Relaxed structures from a DFT study of interstitial H near the interface of Hf0.5Zr0.5O2/SiO2 on Si(001)

They can include metastable forms and reference structures, such as a clean host or a free molecule. Learned potentials proposed many of the starting structures, and made any amorphous part.

A periodic cell (H5Hf17O130Si122Zr16, charge +1), relaxed in r2SCAN:
290
Lattice="10.8885 0 0 0 10.8885 0 1.0861 -0.355 38.0228" pbc="T T T"
O 2.878 2.735 0.114
O 8.341 8.112 0.174
Si 4.053 3.863 0.287
Si 9.477 9.275 0.27
Si 1.618 1.738 0.406
Si 2.024 7.056 0.394
Si 4.123 9.39 0.421
Si 7.224 6.971 0.488
Si 7.53 1.804 0.573
Si 9.202 3.58 0.602
Si 2.845 0.056 1.612
Si 0.257 8.152 1.55
Si 8.496 0.021 1.718
Si 5.69 2.783 1.654
Si 3.047 5.463 1.728
Si 5.654 8.192 1.738
Si 0.124 2.763 1.846
Si 8.327 5.386 1.794
Si 4.287 1.379 2.979
Si 9.8 6.794 3.003
Si 1.549 9.535 3.004
Si 1.577 4.154 3.075
Si 4.365 6.804 3.132
Si 7.05 9.569 3.05
Si 9.804 1.295 3.193
Si 6.946 4.104 3.161
Si 5.644 0.024 4.388
Si 2.944 2.736 4.384
Si 8.367 2.704 4.444
Si 0.229 5.486 4.446
Si 2.93 8.187 4.39
Si 8.419 8.164 4.376
Si 5.663 5.464 4.541
Si 0.272 10.836 4.5
Si 1.622 1.369 5.798
Si 6.997 1.359 5.788
Si 4.267 4.078 5.811
Si 9.749 4.087 5.784
Si 1.585 6.841 5.788
Si 7.073 6.833 5.815
Si 4.3 9.539 5.772
Si 9.749 9.494 5.804
Si 8.374 -0.009 7.125
Si 0.227 2.722 7.145
Si 5.65 2.724 7.148
Si 2.922 5.465 7.146
Si 5.675 8.186 7.149
Si 2.965 0.012 7.17
Si 8.407 5.444 7.174
Si 0.22 8.152 7.172
Si 4.326 1.373 8.537
Si 9.729 1.352 8.491
Si 1.574 4.107 8.509
Si 7.014 4.074 8.511
Si 4.306 6.802 8.505
Si 1.582 9.521 8.511
Si 7.039 9.541 8.521
Si 9.759 6.798 8.551
Si 11.068 -0.031 9.847
Si 5.704 0.021 9.887
Si 8.36 2.698 9.87
Si 2.963 2.772 9.857
Si 5.659 5.434 9.875
Si 11.106 5.43 9.907
Si 2.959 8.171 9.871
Si 8.382 8.167 9.892
Si 1.567 1.369 11.101
Si 9.694 4.066 11.227
Si 1.594 6.81 11.237
Si 7.004 6.801 11.235
Si 4.357 9.531 11.213
Si 7.039 1.353 11.31
Si 4.329 4.092 11.291
Si 9.718 9.525 11.287
Si 2.969 0.073 12.432
Si 11.068 2.636 12.476
Si 8.341 5.442 12.604
Si 2.973 5.498 12.621
Si 5.693 8.173 12.63
Si 11.115 8.156 12.605
Si 8.342 -0.049 12.717
Si 5.688 2.721 12.688
Si 1.543 4.028 13.745
Si 1.673 9.586 13.78
Si 4.289 1.301 13.959
Si 9.788 1.299 13.982
Si 9.736 6.792 13.959
Si 4.275 6.907 14.042
Si 7.016 4.112 14.079
Si 7.007 9.468 14.161
Si 2.635 2.501 15.101
Si 10.945 5.163 15.105
Si 0.576 0.158 15.214
Si 8.732 2.951 15.239
Si 3.305 8.744 15.224
Si 5.847 5.777 15.348
Si 5.105 10.382 15.257
Si 8.239 7.84 15.468
O 1.572 1.38 15.637
O 9.861 4.057 15.732
O 7.062 6.764 15.837
H 0.861 5.793 16.175
O 3.049 3.272 16.478
O 8.165 2.2 16.594
H 5.38 -0.086 16.663
O 5.036 5.46 16.74
O 2.531 8.586 16.701
O 11.274 10.256 16.654
O 8.939 8.16 16.938
Si 1.366 9.32 17.569
O 6.44 3.648 17.891
O 9.996 5.936 17.918
Si 7.8 2.798 18.046
Si 2.537 3.354 18.006
O 1.01 3.955 18.098
Si 5.231 4.697 18.138
Si 9.807 7.529 18.163
O 11.265 8.232 18.255
O 9.159 3.533 18.579
Si 10.462 4.547 18.633
O 2.574 1.897 18.69
O 3.77 4.205 18.678
O 2.115 10.19 18.726
O 7.273 1.625 19.046
O 5.837 5.623 19.331
H 10.803 0.543 19.509
Si 2.111 0.665 19.614
O 9.018 7.761 19.596
O 6.482 10.084 19.881
O 9.115 0.166 20.099
Si 7.492 0.423 20.058
O 11.46 0.909 20.117
O 10.715 4.925 20.18
Si 6.277 5.263 20.843
O 3.011 0.607 20.957
O 7.748 4.714 21.171
Si 9.222 8.06 21.177
Hf 5.918 8.812 21.297
Si 9.407 1.001 21.506
O 5.219 4.179 21.484
O 6.214 6.736 21.547
O 10.396 9.05 21.503
O 9.738 2.554 21.56
O 7.615 0.933 21.696
O 3.21 5.782 21.749
Zr 9.716 4.526 21.777
O 7.826 8.627 21.931
O 4.059 8.303 21.976
O 9.361 6.698 22.103
O 2.803 3.159 22.303
Si 3.849 4.393 22.286
O 1.46 7.687 22.266
Si 2.939 7.209 22.446
O 5.451 10.31 22.567
O 10.113 0.298 22.757
Hf 3.055 1.084 22.868
O 11.262 4.796 23.17
Zr 11.449 9.272 23.194
Zr 7.579 6.669 23.304
O 2.436 10.024 23.274
Hf 6.614 0.828 23.624
O 4.954 1.932 23.554
O 1.333 1.778 23.692
O 6.432 5.059 23.83
O 3.814 4.606 23.94
O 8.421 2.036 24.043
O 8.835 4.929 23.957
O 3.319 7.224 24.104
O 5.861 7.66 24.088
Zr 4.389 9.222 24.114
Hf 1.766 3.813 24.222
Hf 10.355 1.451 24.52
O 11.457 7.845 24.736
Zr 10.432 6.046 24.763
O 8.708 7.482 24.802
O 6.181 10.183 24.916
O 3.643 0.384 25.021
Zr 7.504 3.682 25.031
Hf 5.03 5.969 25.022
O 10.807 10.459 24.975
O 11.009 3.191 25.43
O 1.415 5.504 25.471
O 6.589 1.673 25.558
Zr 4.555 2.237 25.728
O 2.693 2.968 25.924
O 5.584 4.04 25.965
O 3.705 8.815 26.036
Hf 2.152 7.33 26.066
O 6.729 6.258 26.343
O 8.519 9.769 26.492
O 3.787 6.092 26.579
O 9.819 6.042 26.669
Hf 8.286 7.611 26.801
Zr 6.721 10.621 26.839
O 1.401 0.779 26.946
O 9.84 1.378 26.857
O 8.023 3.751 26.933
Zr 2.982 10.503 26.938
O 1.322 9.103 26.971
Hf 10.445 10.234 26.954
O 4.707 0.887 27.344
Hf 1.009 2.728 27.284
O 6.501 8.753 27.609
Zr 6.542 4.931 27.945
O 9.992 8.145 27.95
O 1.882 6.856 28.12
O 7.289 1.111 28.223
O 10.398 3.889 28.244
Hf 8.894 2.44 28.367
O 2.325 3.78 28.381
O 4.95 3.676 28.505
Zr 3.4 5.51 28.574
O 8.077 6.218 28.588
Hf 9.99 5.839 28.779
O 5.264 6.4 28.93
O 2.798 9.732 28.939
O 10.651 10.403 28.991
Zr 0.876 8.534 29.079
Zr 5.639 1.901 29.272
O 0.96 1.913 29.406
O 7.371 3.458 29.417
Hf 5.812 8.33 29.479
O 5.443 10.47 29.671
O 3.769 1.513 29.943
O 11.008 6.982 30.142
O 9.296 1.875 30.28
Hf 2.404 2.985 30.296
O 2.907 5.117 30.449
O 7.433 8.22 30.448
Hf 3.646 10.369 30.584
Zr 10.934 0.54 30.704
O 9.606 4.68 30.77
O 4.437 8.48 30.957
O 0.964 9.376 30.991
O 5.881 2.547 31.299
Zr 7.975 3.276 31.453
O 2.027 0.893 31.669
O 1.083 3.677 31.734
Si 10.616 4.52 32.014
Si 7.746 8.431 32.02
O 3.549 3.391 32.136
O 7.104 4.978 32.113
O 2.43 7.238 32.342
O 9.206 7.878 32.297
Hf 11.192 7.894 32.253
O 9.911 0.142 32.388
O 7.495 9.985 32.367
Si 4.886 2.628 32.597
Zr 2.558 5.199 32.578
O 7.832 1.734 32.675
O 11.264 5.838 32.668
O 6.531 7.623 32.834
O 3.269 9.866 32.761
Si 8.422 0.275 33.01
O 4.333 1.139 32.963
O 4.764 5.971 33.029
Si 2.817 0.506 33.069
O 9.782 3.624 33.117
Hf 4.092 7.977 33.055
Si 6.416 5.965 33.165
O 5.482 3.357 33.925
O 11.222 8.752 34.02
O 1.976 0.803 34.375
O 2.454 5.239 34.523
O 8.252 0.095 34.622
O 7.232 5.849 34.566
Si 10.01 3.46 34.79
O 3.442 7.644 34.898
O 11.536 2.899 35.112
O 8.808 2.532 35.301
O 9.678 4.938 35.337
O 9.284 7.49 35.31
O 3.511 2.582 35.38
Si 1.987 1.98 35.511
Si 5.138 2.838 35.461
Si 8.521 6.078 35.55
Si 10.771 8.174 35.459
Si 7.827 1.275 35.646
O 6.217 1.607 35.598
Si 2.465 6.495 35.552
O 11.845 7.018 35.813
O 5.46 3.842 36.7
O 10.822 9.256 36.691
O 1.895 1.29 36.969
O 2.889 5.913 37.001
O 7.898 6.003 37.042
O 8.188 0.816 37.135
H 5.856 9.604 37.229
H 10.758 3.634 37.284
O 4.124 7.901 37.963

A periodic cell (H5Hf17O130Si122Zr16, charge +1), relaxed in r2SCAN:
290
Lattice="10.8885 0 0 0 10.8885 0 1.0861 -0.355 38.0228" pbc="T T T"
O 2.855 2.73 0.128
O 8.322 8.112 0.19
Si 4.032 3.857 0.286
Si 9.461 9.272 0.268
Si 1.594 1.733 0.41
Si 2.008 7.053 0.385
Si 4.108 9.39 0.418
Si 7.207 6.97 0.499
Si 7.513 1.801 0.57
Si 9.184 3.58 0.601
Si 0.244 8.151 1.546
Si 2.828 0.053 1.611
Si 8.483 0.021 1.717
Si 5.675 2.783 1.652
Si 3.031 5.463 1.724
Si 5.636 8.195 1.742
Si 0.105 2.765 1.849
Si 8.313 5.385 1.799
Si 4.272 1.379 2.976
Si 9.788 6.795 3.001
Si 1.533 9.533 3.001
Si 7.036 9.572 3.049
Si 1.562 4.157 3.071
Si 4.347 6.804 3.131
Si 9.787 1.296 3.194
Si 6.93 4.103 3.16
Si 5.63 0.027 4.386
Si 2.93 2.738 4.378
Si 8.352 2.705 4.443
Si 0.217 5.489 4.444
Si 2.915 8.189 4.388
Si 8.406 8.166 4.372
Si 5.649 5.466 4.538
Si 0.259 10.838 4.496
Si 1.609 1.372 5.793
Si 6.983 1.361 5.786
Si 4.253 4.08 5.806
Si 9.735 4.09 5.779
Si 1.571 6.844 5.787
Si 7.06 6.836 5.809
Si 4.287 9.542 5.768
Si 9.736 9.498 5.8
Si 8.362 -0.006 7.12
Si 0.215 2.727 7.138
Si 5.638 2.728 7.143
Si 2.911 5.47 7.141
Si 5.663 8.19 7.144
Si 2.953 0.017 7.165
Si 8.395 5.448 7.169
Si 0.207 8.158 7.168
Si 4.316 1.378 8.532
Si 9.717 1.358 8.483
Si 1.563 4.113 8.502
Si 7.001 4.08 8.505
Si 4.296 6.807 8.499
Si 9.746 6.805 8.545
Si 1.571 9.527 8.506
Si 7.028 9.544 8.514
Si 11.057 -0.024 9.839
Si 2.956 2.781 9.848
Si 5.693 0.023 9.88
Si 8.348 2.704 9.86
Si 5.649 5.443 9.87
Si 11.098 5.441 9.897
Si 2.95 8.176 9.864
Si 8.369 8.174 9.889
Si 1.561 1.377 11.086
Si 9.683 4.079 11.209
Si 1.585 6.819 11.231
Si 6.991 6.81 11.236
Si 4.351 9.532 11.208
Si 7.029 1.357 11.3
Si 4.319 4.102 11.284
Si 9.708 9.534 11.28
Si 2.962 0.078 12.417
Si 11.061 2.652 12.45
Si 2.965 5.511 12.616
Si 8.338 5.452 12.592
Si 5.68 8.179 12.642
Si 11.109 8.17 12.597
Si 8.332 -0.041 12.711
Si 5.679 2.726 12.673
Si 1.53 4.039 13.728
Si 1.667 9.602 13.775
Si 4.281 1.303 13.941
Si 9.731 6.807 13.949
Si 9.786 1.32 13.95
Si 7.013 4.113 14.056
Si 4.256 6.913 14.058
Si 7.002 9.479 14.168
Si 2.627 2.509 15.07
Si 10.938 5.178 15.093
Si 0.564 0.187 15.191
Si 8.734 2.966 15.214
Si 3.292 8.769 15.233
Si 5.848 5.765 15.329
Si 5.098 10.398 15.257
Si 8.233 7.84 15.467
O 1.567 1.399 15.655
O 9.853 4.077 15.724
O 7.056 6.761 15.804
H 0.839 5.8 16.183
O 3.083 3.318 16.417
O 8.204 2.195 16.568
O 11.212 10.274 16.624
H 5.364 -0.058 16.662
O 5.092 5.416 16.741
O 2.508 8.655 16.718
O 8.913 8.102 16.959
Si 1.285 9.332 17.545
O 6.595 3.69 17.937
Si 7.899 2.751 18.05
Si 2.637 3.383 17.957
O 10 5.9 18.007
O 1.102 3.952 18.121
Si 5.344 4.697 18.15
Si 9.774 7.504 18.198
O 11.23 8.217 18.233
O 2.653 1.877 18.57
O 9.345 3.376 18.573
O 3.884 4.153 18.665
Si 10.539 4.52 18.668
O 1.943 10.226 18.754
O 7.397 1.573 19.016
H 10.99 1.678 19.067
O 5.895 5.655 19.333
Si 2.175 0.71 19.535
O 9.006 7.767 19.633
O 11.417 1.306 19.862
O 6.624 10.122 19.993
O 10.783 4.797 20.232
Si 7.493 0.584 20.275
O 9.122 0.304 20.371
Si 6.386 5.266 20.831
O 2.876 0.605 20.941
Si 10.292 1.055 21.145
O 7.85 4.627 21.055
Si 9.211 8.057 21.221
Hf 5.994 8.852 21.354
O 5.32 4.205 21.48
O 6.385 6.737 21.536
O 10.4 9.023 21.541
O 7.128 1.215 21.701
O 3.275 5.777 21.703
Zr 9.739 4.551 21.843
O 10.003 2.465 21.889
O 4.141 8.271 21.91
O 7.881 8.659 22.046
O 9.36 6.667 22.099
O 2.896 3.154 22.206
Si 3.921 4.39 22.239
O 1.552 7.696 22.181
O 11.047 0.336 22.346
Si 3.027 7.204 22.408
O 5.379 10.339 22.613
Hf 3.18 1.078 22.891
Zr 0.692 9.235 23.149
O 11.323 4.818 23.179
O 2.568 9.994 23.316
Zr 7.609 6.704 23.383
Hf 6.594 0.886 23.603
O 4.93 2.003 23.634
O 1.6 1.851 23.782
O 6.485 5.071 23.84
O 3.857 4.632 23.894
Hf 10.449 1.589 24.038
O 8.431 2.004 24.035
O 8.878 4.915 23.953
O 3.354 7.231 24.08
O 5.888 7.669 24.083
Hf 1.873 3.866 24.233
Zr 4.436 9.233 24.171
O 11.493 7.852 24.715
O 10.63 -0.229 24.781
Zr 10.444 6.042 24.808
O 8.756 7.498 24.849
O 6.254 10.183 24.93
Hf 5.053 5.968 25.022
O 3.716 0.38 25.08
Zr 7.526 3.656 25.059
O 11.001 3.119 25.316
O 1.419 5.5 25.515
O 6.603 1.708 25.598
Zr 4.566 2.251 25.839
O 5.605 4.068 25.944
O 2.716 3.039 25.96
Hf 2.168 7.343 26.073
O 3.719 8.798 26.082
O 6.73 6.292 26.348
O 3.79 6.073 26.56
O 8.63 9.765 26.589
O 9.802 6.007 26.675
Zr 6.821 -0.245 26.831
O 1.461 0.803 26.895
Hf 8.312 7.604 26.86
O 1.27 9.135 26.927
Hf 10.529 10.455 26.852
O 8.012 3.767 26.959
Zr 3.019 10.491 26.978
O 9.935 1.488 27.095
Hf 0.934 2.74 27.234
O 4.732 0.855 27.398
O 6.527 8.79 27.627
Zr 6.505 4.934 27.937
O 1.912 6.895 28.107
O 9.959 7.934 28.122
O 7.303 1.138 28.25
O 10.397 3.937 28.271
O 4.921 3.609 28.415
O 2.255 3.772 28.395
Hf 8.885 2.518 28.463
Zr 3.356 5.485 28.562
O 8.022 6.191 28.607
Hf 9.953 5.869 28.852
O 5.223 6.388 28.918
O 10.611 10.353 28.928
O 2.768 9.731 28.951
Zr 11.711 8.524 29.068
Zr 5.626 1.881 29.284
O 0.917 1.875 29.406
O 7.299 3.481 29.468
Hf 5.781 8.323 29.471
O 5.427 10.467 29.715
O 3.738 1.504 29.949
O 11.088 6.93 30.203
O 9.264 1.896 30.348
Hf 2.355 2.957 30.29
O 2.939 5.083 30.451
O 7.385 8.191 30.463
Hf 3.625 10.365 30.597
Zr 10.887 0.501 30.675
O 9.541 4.7 30.803
O 4.411 8.469 30.961
O 0.891 9.372 30.98
O 5.83 2.541 31.321
Zr 7.916 3.27 31.499
O 1.973 0.878 31.671
O 1.036 3.698 31.708
Si 10.569 4.522 32.031
Si 7.712 8.415 32.031
O 3.478 3.356 32.167
O 7.072 4.976 32.152
Hf 11.165 7.874 32.247
O 2.396 7.221 32.338
O 9.174 7.857 32.291
O 9.877 0.131 32.383
O 7.467 9.97 32.375
Si 4.827 2.605 32.609
Zr 2.513 5.184 32.569
O 7.781 1.715 32.709
O 11.22 5.824 32.717
O 3.209 9.845 32.758
O 6.499 7.62 32.86
Si 8.395 0.26 33.016
O 4.283 1.109 32.966
O 4.729 5.963 33.045
Hf 4.057 7.964 33.048
Si 2.76 0.486 33.068
O 9.749 3.607 33.132
Si 6.377 5.966 33.194
O 5.438 3.332 33.932
O 11.195 8.736 34.023
O 1.932 0.788 34.384
O 2.433 5.225 34.521
O 8.235 0.074 34.632
O 7.19 5.847 34.598
Si 9.979 3.447 34.8
O 3.407 7.641 34.898
O 11.506 2.89 35.129
O 8.782 2.517 35.318
O 9.257 7.479 35.324
O 3.481 2.557 35.398
O 9.641 4.923 35.352
Si 1.954 1.964 35.517
Si 5.108 2.816 35.466
Si 2.439 6.484 35.545
Si 10.748 8.159 35.458
Si 7.802 1.256 35.649
O 6.191 1.588 35.609
Si 8.491 6.069 35.563
O 11.818 7.001 35.822
O 5.435 3.827 36.701
O 10.802 9.245 36.691
O 1.864 1.278 36.981
O 2.873 5.908 36.998
O 8.161 0.8 37.143
O 7.875 5.996 37.062
H 5.843 9.605 37.23
H 10.749 3.642 37.289
O 4.111 7.899 37.963

A periodic cell (H5Hf17O130Si122Zr16, charge -1), relaxed in r2SCAN:
290
Lattice="10.8885 0 0 0 10.8885 0 1.0861 -0.355 38.0228" pbc="T T T"
O 2.85 2.74 0.162
O 8.31 8.128 0.207
Si 4.033 3.862 0.288
Si 9.462 9.275 0.253
Si 1.59 1.738 0.42
Si 2.004 7.053 0.373
Si 4.099 9.4 0.421
Si 7.2 6.976 0.492
Si 7.51 1.804 0.568
Si 9.18 3.587 0.605
Si 0.238 8.152 1.538
Si 2.822 0.061 1.62
Si 8.485 0.027 1.712
Si 5.672 2.787 1.654
Si 3.027 5.471 1.723
Si 5.629 8.201 1.74
Si 8.305 5.392 1.799
Si 0.096 2.771 1.855
Si 4.266 1.388 2.98
Si 9.779 6.804 2.998
Si 1.52 9.537 2.999
Si 7.029 9.582 3.043
Si 1.554 4.167 3.071
Si 4.335 6.815 3.13
Si 9.775 1.304 3.197
Si 6.919 4.113 3.161
Si 5.621 0.034 4.385
Si 2.918 2.748 4.379
Si 8.338 2.714 4.445
Si 0.205 5.497 4.442
Si 2.902 8.198 4.389
Si 8.394 8.175 4.37
Si 5.635 5.477 4.536
Si 0.246 10.844 4.495
Si 1.594 1.382 5.791
Si 6.967 1.372 5.787
Si 4.237 4.093 5.805
Si 9.721 4.101 5.779
Si 7.045 6.847 5.808
Si 1.556 6.855 5.786
Si 9.721 9.508 5.799
Si 4.273 9.553 5.767
Si 8.346 0.006 7.12
Si 5.619 2.74 7.143
Si 11.087 2.736 7.138
Si 2.893 5.48 7.141
Si 5.646 8.2 7.143
Si 2.936 0.027 7.164
Si 8.377 5.458 7.168
Si 11.078 8.167 7.168
Si 4.293 1.393 8.53
Si 9.698 1.371 8.485
Si 1.541 4.125 8.501
Si 6.98 4.092 8.505
Si 4.276 6.818 8.499
Si 9.725 6.817 8.545
Si 1.551 9.538 8.505
Si 7.009 9.558 8.512
Si 11.035 -0.015 9.839
Si 2.93 2.793 9.849
Si 5.673 0.04 9.875
Si 8.326 2.716 9.863
Si 11.071 5.449 9.896
Si 5.629 5.455 9.871
Si 2.929 8.188 9.864
Si 8.347 8.187 9.888
Si 1.531 1.391 11.088
Si 9.653 4.094 11.216
Si 1.557 6.829 11.225
Si 6.969 6.826 11.235
Si 4.33 9.551 11.2
Si 7.005 1.37 11.302
Si 4.295 4.115 11.282
Si 9.683 9.546 11.283
Si 2.939 0.093 12.41
Si 11.021 2.657 12.454
Si 2.937 5.524 12.61
Si 8.306 5.47 12.603
Si 5.658 8.202 12.632
Si 11.081 8.176 12.596
Si 8.305 -0.031 12.716
Si 5.656 2.744 12.674
Si 1.501 4.045 13.712
Si 1.636 9.617 13.757
Si 4.257 1.317 13.934
Si 9.739 1.337 13.966
Si 9.705 6.821 13.962
Si 4.225 6.946 14.034
Si 6.971 4.14 14.065
Si 6.979 9.485 14.175
Si 2.597 2.519 15.063
Si 10.917 5.181 15.088
Si 0.522 0.185 15.183
Si 8.674 2.978 15.242
Si 3.255 8.789 15.227
Si 5.788 5.797 15.33
Si 5.071 10.413 15.251
Si 8.212 7.848 15.503
O 1.54 1.391 15.6
O 9.822 4.083 15.686
O 7.023 6.769 15.786
H 0.849 5.808 16.147
O 3.023 3.332 16.395
H 5.342 -0.039 16.65
O 8.101 2.229 16.563
O 11.184 10.251 16.583
O 4.961 5.511 16.696
O 2.479 8.666 16.694
O 8.878 8.111 16.986
Si 1.274 9.365 17.558
O 6.346 3.65 17.725
Si 2.536 3.378 17.943
O 10.01 5.907 17.906
Si 7.709 2.813 18.049
O 0.99 3.928 18.023
Si 5.205 4.755 18.113
Si 9.785 7.485 18.203
O 11.222 8.228 18.212
O 2.652 1.892 18.547
O 9.135 3.509 18.498
O 3.728 4.251 18.619
Si 10.441 4.49 18.598
O 1.952 10.261 18.717
O 7.292 1.563 18.968
O 5.768 5.712 19.272
Si 2.07 0.771 19.543
O 9.066 7.651 19.668
O 0.578 1.292 19.924
H 7.101 3.949 19.882
O 6.691 10.078 19.988
Si 7.486 0.597 20.246
O 10.7 4.791 20.152
O 9.102 0.372 20.381
Si 6.502 5.071 20.678
O 2.955 0.611 20.878
Si 10.37 1.073 21.067
Si 9.333 8.014 21.244
Hf 6.069 8.733 21.29
O 6.384 6.667 21.389
O 10.489 9.05 21.428
O 5.364 4.182 21.514
O 7.066 1.247 21.656
O 7.914 4.907 21.663
O 3.29 5.747 21.727
O 10.06 2.467 21.906
Zr 9.883 4.527 21.884
O 4.189 8.245 21.948
O 7.953 8.547 22.017
O 2.924 3.158 22.221
O 9.621 6.712 22.228
O 1.599 7.695 22.155
Si 3.977 4.376 22.251
O 10.984 0.31 22.367
Si 3.061 7.177 22.411
O 5.503 10.231 22.59
Hf 3.19 1.064 22.798
Zr 0.731 9.242 23.096
O 11.427 4.848 23.179
Zr 7.632 6.496 23.17
O 2.609 9.991 23.278
Hf 6.625 0.835 23.548
O 4.948 1.929 23.602
O 1.632 1.83 23.748
O 3.917 4.586 23.924
Hf 10.476 1.551 23.99
O 8.457 1.91 24.032
O 8.987 4.785 24.023
O 6.535 4.969 23.96
O 5.918 7.555 24.011
O 3.362 7.193 24.086
Zr 4.503 9.161 24.11
Hf 1.92 3.838 24.237
O 11.52 7.87 24.691
Zr 10.456 6.069 24.751
O 8.698 7.373 24.8
O 10.694 10.64 24.795
O 6.264 10.136 24.929
Hf 5.111 5.942 25.049
O 3.727 0.348 25.098
Zr 7.598 3.586 25.08
O 11.051 3.072 25.306
O 1.42 5.491 25.518
O 6.626 1.665 25.575
Zr 4.592 2.218 25.76
O 2.747 3.017 25.97
Hf 2.188 7.325 26.043
O 5.643 4.017 26.05
O 3.754 8.763 26.053
O 6.695 6.311 26.429
O 8.666 9.732 26.545
O 3.799 6.043 26.568
O 9.83 6.018 26.658
Zr 6.877 -0.249 26.791
Hf 8.331 7.562 26.784
Hf 10.566 10.429 26.829
O 1.49 0.785 26.936
O 1.308 9.123 26.92
Zr 3.07 10.475 26.927
O 8.043 3.749 26.997
O 9.956 1.462 27.107
Hf 0.958 2.722 27.2
O 4.746 0.895 27.399
O 6.54 8.822 27.634
Zr 6.52 4.917 27.964
O 1.91 6.873 28.101
O 9.993 7.938 28.097
O 7.316 1.128 28.251
O 10.425 3.92 28.269
O 2.264 3.765 28.393
Hf 8.915 2.501 28.462
Zr 3.38 5.48 28.55
O 4.916 3.667 28.564
O 8.063 6.159 28.619
Hf 9.991 5.872 28.799
O 5.228 6.413 28.942
O 2.814 9.689 28.937
O 10.641 10.342 28.936
Zr 0.853 8.513 29.041
Zr 5.631 1.866 29.27
O 0.931 1.87 29.445
O 7.32 3.445 29.489
Hf 5.797 8.338 29.453
O 5.427 10.473 29.74
O 3.744 1.49 29.97
O 11.086 6.937 30.207
Hf 2.38 2.961 30.273
O 9.276 1.866 30.367
O 2.904 5.105 30.456
O 7.402 8.203 30.458
Hf 3.613 10.35 30.586
Zr 10.91 0.487 30.667
O 9.566 4.66 30.819
O 4.439 8.47 30.985
O 0.953 9.361 30.977
O 5.866 2.491 31.345
Zr 7.942 3.241 31.485
O 1.995 0.858 31.698
O 1.07 3.672 31.738
Si 10.599 4.499 32.036
Si 7.73 8.414 32.02
O 3.523 3.368 32.151
O 7.096 4.953 32.161
Hf 11.183 7.861 32.206
O 2.412 7.219 32.348
O 9.192 7.86 32.296
O 9.907 0.1 32.399
O 7.482 9.964 32.396
Zr 2.532 5.179 32.545
Si 4.852 2.598 32.61
O 11.242 5.813 32.711
O 7.827 1.713 32.751
O 3.245 9.841 32.797
O 6.528 7.608 32.859
Si 8.428 0.247 33.023
O 4.29 1.128 33.032
O 4.754 5.955 33.047
Hf 4.082 7.96 33.027
Si 2.781 0.477 33.085
O 9.789 3.597 33.161
Si 6.4 5.956 33.181
O 5.451 3.336 33.943
O 11.22 8.714 34.012
O 1.946 0.779 34.406
O 2.449 5.213 34.521
O 8.264 0.06 34.65
O 7.208 5.84 34.599
Si 10.001 3.443 34.812
O 3.436 7.634 34.906
O 11.524 2.887 35.168
O 9.278 7.469 35.338
O 8.811 2.512 35.354
O 3.496 2.551 35.436
O 9.655 4.913 35.382
Si 10.775 8.145 35.44
Si 1.969 1.957 35.526
Si 5.122 2.812 35.462
Si 2.464 6.477 35.527
Si 7.822 1.251 35.645
O 6.211 1.589 35.621
Si 8.505 6.063 35.558
O 11.845 7 35.842
O 5.445 3.819 36.712
O 10.81 9.237 36.683
O 1.871 1.271 36.997
O 2.891 5.901 36.995
O 7.877 6.002 37.06
O 8.159 0.792 37.152
H 5.832 9.621 37.235
H 10.76 3.658 37.304
O 4.1 7.912 37.975
